Relaxed structures from a DFT study of interstitial C at the Σ11 (113)[1-10] symmetric tilt grain boundary in fluorite CoSi2

They can include metastable forms and reference structures, such as a clean host or a free molecule. Learned potentials proposed many of the starting structures, and made any amorphous part.

A bicrystal and its third vector (CCo60Si120), relaxed in r2SCAN:
181
Lattice="9.3966 6.233 0.0056 -5.638 6.233 0.0007 0.008 0.0098 24.2247" pbc="T T T"
Si -1.751 3.028 0.032
Si 1.754 2.998 0.039
Si 3.635 9.228 0.039
Si 0.129 9.263 0.037
Si -3.772 4.722 1.099
Si 3.746 4.721 1.104
Si 0.014 4.786 1.127
Si 1.893 11.017 1.135
Si -1.887 6.444 1.384
Si 5.63 6.444 1.386
Si 0.01 0.154 1.484
Si 1.891 6.388 1.49
Co -1.871 4.112 2.025
Co 5.646 4.112 2.031
Co 1.871 4.047 2.054
Co 3.752 10.278 2.052
Si 1.883 1.769 2.293
Si 0 8.036 2.291
Si 3.763 8.001 2.294
Si 7.515 8.034 2.29
Si -0.01 3.493 3.285
Si 3.769 3.491 3.276
Si 1.869 9.724 3.291
Si 5.65 9.722 3.275
Co -0.003 1.215 3.479
Co -1.873 7.443 3.455
Co 1.878 7.447 3.486
Co 5.642 7.442 3.462
Si -1.877 5.205 4.046
Si 1.875 5.197 4.048
Si 3.76 11.428 4.045
Si 5.64 5.203 4.055
Si -3.752 6.884 4.729
Si 3.764 6.883 4.735
Si 7.515 6.894 4.75
Si -0.004 6.897 4.753
Co -3.752 4.63 5.24
Co 3.759 4.631 5.25
Co -0.005 4.64 5.255
Co 1.881 10.868 5.257
Si -0.005 2.334 5.549
Si -1.875 8.559 5.547
Si 1.867 8.563 5.56
Si 5.641 8.56 5.552
Si -1.88 4.064 6.444
Si 1.876 4.064 6.432
Si 5.637 4.062 6.437
Si 3.768 10.288 6.427
Co 1.881 1.757 6.73
Co 3.75 7.988 6.743
Co -0.01 8 6.776
Co 7.519 8 6.772
Si -3.75 5.748 7.226
Si -0.009 5.747 7.246
Si 3.744 5.744 7.238
Si 7.536 5.745 7.232
Si 5.633 7.434 7.941
Si 0.009 1.206 7.956
Si -1.893 7.427 7.971
Si 1.873 7.447 7.983
Co -1.893 5.185 8.514
Co 1.859 5.196 8.504
Co 5.643 5.188 8.503
Co 3.801 11.416 8.494
Si -1.887 2.896 8.747
Si 1.882 2.874 8.679
Si -0.026 9.128 8.748
Si 3.766 9.095 8.7
Si 3.788 4.586 9.601
Si 1.884 10.855 9.558
Si -3.688 4.587 9.712
Si -0.068 4.65 9.681
Co 0.044 2.378 9.998
Co -1.928 8.53 10.024
Co 5.612 8.49 10.034
Co 1.871 8.627 10.037
Si 0.002 0.074 10.469
Si 5.657 6.169 10.503
Si 1.867 6.318 10.507
Si -1.886 6.15 10.617
Co 1.882 4.049 10.793
Co 3.772 10.231 10.782
Si 1.869 1.561 10.981
Si 3.733 7.819 10.996
Si -0.029 7.934 10.958
Si 7.549 7.985 10.973
Co 0.064 5.689 12.025
Co 7.774 5.823 12.009
Si 0.105 3.278 12.141
C 5.803 5.107 12.071
Co 3.673 5.543 12.097
Co -3.796 5.585 12.091
Si 5.549 9.455 12.147
Si 1.431 9.773 12.114
Si 3.586 3.196 12.155
Si 3.737 7.733 13.246
Si 0.002 7.782 13.215
Si 7.561 7.804 13.233
Si 1.868 1.476 13.252
Si -1.87 6.048 13.502
Si 1.876 6.128 13.602
Si 3.771 12.351 13.634
Si 5.624 6.067 13.675
Co 1.862 8.495 14.147
Co 0.025 2.244 14.18
Co -1.888 8.387 14.156
Co 5.644 8.357 14.157
Si -3.736 4.45 14.404
Si 0.009 4.516 14.411
Si 3.742 4.451 14.482
Si 1.956 10.713 14.541
Si -1.88 2.774 15.404
Si 1.9 2.785 15.425
Si -0.021 8.999 15.416
Si 3.773 9.014 15.402
Co 5.66 5.042 15.63
Co -1.873 5.053 15.58
Co 1.877 5.072 15.623
Co 3.823 11.295 15.647
Si 0.023 1.084 16.178
Si -1.869 7.297 16.183
Si 1.886 7.325 16.153
Si 5.655 7.302 16.212
Si -3.72 5.618 16.897
Si -0.001 5.623 16.861
Si 3.768 5.61 16.895
Si 7.543 5.622 16.891
Co 1.903 1.644 17.397
Co 0.009 7.869 17.387
Co 3.765 7.871 17.381
Co 7.535 7.873 17.39
Si -1.867 3.945 17.68
Si 1.896 3.946 17.695
Si 5.65 3.935 17.708
Si 3.79 10.168 17.704
Si 0.018 2.215 18.566
Si -1.861 8.442 18.586
Si 1.889 8.444 18.568
Si 5.651 8.443 18.577
Co -3.734 4.506 18.91
Co 0.012 4.523 18.864
Co 3.773 4.506 18.913
Co 1.902 10.75 18.88
Si -3.748 6.765 19.39
Si 0.025 6.765 19.386
Si 3.766 6.763 19.382
Si 7.544 6.763 19.387
Si -1.854 5.078 20.096
Si 1.887 5.076 20.094
Si 5.661 5.077 20.096
Si 3.775 11.309 20.097
Co 0.016 1.092 20.641
Co -1.86 7.313 20.649
Co 1.897 7.323 20.647
Co 5.655 7.313 20.639
Si 0.01 3.407 20.811
Si 1.891 9.636 20.821
Si 3.78 3.369 20.885
Si 5.663 9.601 20.885
Si 1.966 1.645 21.819
Si -0.061 7.901 21.837
Si 3.846 7.877 21.819
Si 7.455 7.899 21.836
Co 1.864 3.928 22.14
Co 3.747 10.16 22.141
Co -1.835 3.979 22.15
Co 5.681 3.981 22.153
Si -5.597 6.206 22.621
Si 1.921 6.207 22.627
Si -1.874 6.348 22.75
Si 5.643 6.348 22.745
Co 0.014 2.246 22.909
Co 1.893 8.481 22.913
Si -3.747 4.547 23.092
Si 3.769 4.548 23.097
Si 0.017 4.715 23.09
Si 1.896 10.948 23.095
Co -3.816 6.847 24.153
Co 3.703 6.847 24.151
Co 0.077 6.912 24.2
Co 7.592 6.907 24.2

A bicrystal and its third vector (CCo30Si60), relaxed in r2SCAN:
91
Lattice="7.5173 0 0.0034 1.8793 6.233 0.004 0.0108 0.0122 24.2885" pbc="T T T"
Si 1.755 2.987 0.041
Si 5.765 3.02 0.039
Si 3.746 4.714 1.106
Si 7.531 4.778 1.135
Si 3.75 0.204 1.388
Si 7.528 0.147 1.492
Co 5.646 4.104 2.031
Co 1.872 4.039 2.053
Si 1.883 1.762 2.298
Si 5.637 1.795 2.296
Si 3.77 3.483 3.277
Si 7.508 3.484 3.292
Co 3.762 1.202 3.462
Co 7.516 1.208 3.487
Si 1.88 5.189 4.048
Si 5.643 5.197 4.054
Si 1.885 0.645 4.738
Si 5.636 0.656 4.755
Co 3.767 4.623 5.249
Co 7.518 4.63 5.258
Si 3.763 2.32 5.553
Si 7.51 2.324 5.561
Si 1.886 4.052 6.428
Si 5.642 4.054 6.444
Co 1.877 1.753 6.747
Co 5.635 1.76 6.781
Si 3.766 5.74 7.23
Si 7.526 5.739 7.235
Si 3.751 1.19 7.956
Si 7.519 1.214 7.992
Co 1.905 5.189 8.488
Co 5.639 5.171 8.522
Si 1.885 2.86 8.704
Si 5.618 2.878 8.76
Si 3.791 4.556 9.618
Si 7.525 4.637 9.573
Co 7.529 2.418 10.046
Co 3.716 2.248 10.05
Si 7.54 0.082 10.493
Si 5.64 6.154 10.524
Co 1.905 4.014 10.791
Si 1.847 1.585 11.031
Si 5.641 1.721 10.975
Co 7.772 5.836 12.017
Si 7.056 3.543 12.149
C 5.806 5.11 12.106
Co 3.693 5.509 12.143
Si 3.608 3.174 12.189
Si 1.856 1.482 13.288
Si 5.67 1.565 13.263
Si 1.892 6.122 13.668
Si 5.62 6.055 13.72
Co 3.763 2.115 14.2
Co 7.514 2.273 14.203
Si 3.756 4.427 14.531
Si 7.597 4.48 14.603
Si 1.899 2.78 15.461
Si 5.623 2.754 15.472
Co 5.665 5.032 15.679
Co 1.932 5.073 15.71
Si 7.538 1.095 16.214
Si 3.779 1.062 16.264
Si 3.796 5.613 16.971
Si 7.543 5.618 16.954
Co 1.9 1.644 17.443
Co 5.658 1.633 17.45
Si 1.911 3.939 17.768
Si 5.659 3.932 17.768
Si 3.781 2.208 18.643
Si 7.539 2.208 18.631
Co 7.543 4.515 18.945
Co 3.787 4.504 18.983
Si 1.893 0.531 19.443
Si 5.669 0.529 19.45
Si 1.899 5.072 20.162
Si 5.67 5.076 20.164
Co 3.781 1.077 20.707
Co 7.54 1.088 20.712
Si 7.534 3.4 20.885
Si 3.787 3.365 20.95
Si 1.972 1.64 21.884
Si 5.582 1.663 21.898
Co 1.872 3.923 22.208
Co 5.687 3.976 22.22
Si 1.925 6.202 22.691
Si 3.769 0.11 22.809
Co 7.536 2.242 22.979
Si 3.775 4.544 23.162
Si 7.539 4.71 23.161
Co 1.829 0.609 24.217
Co 5.719 0.674 24.264
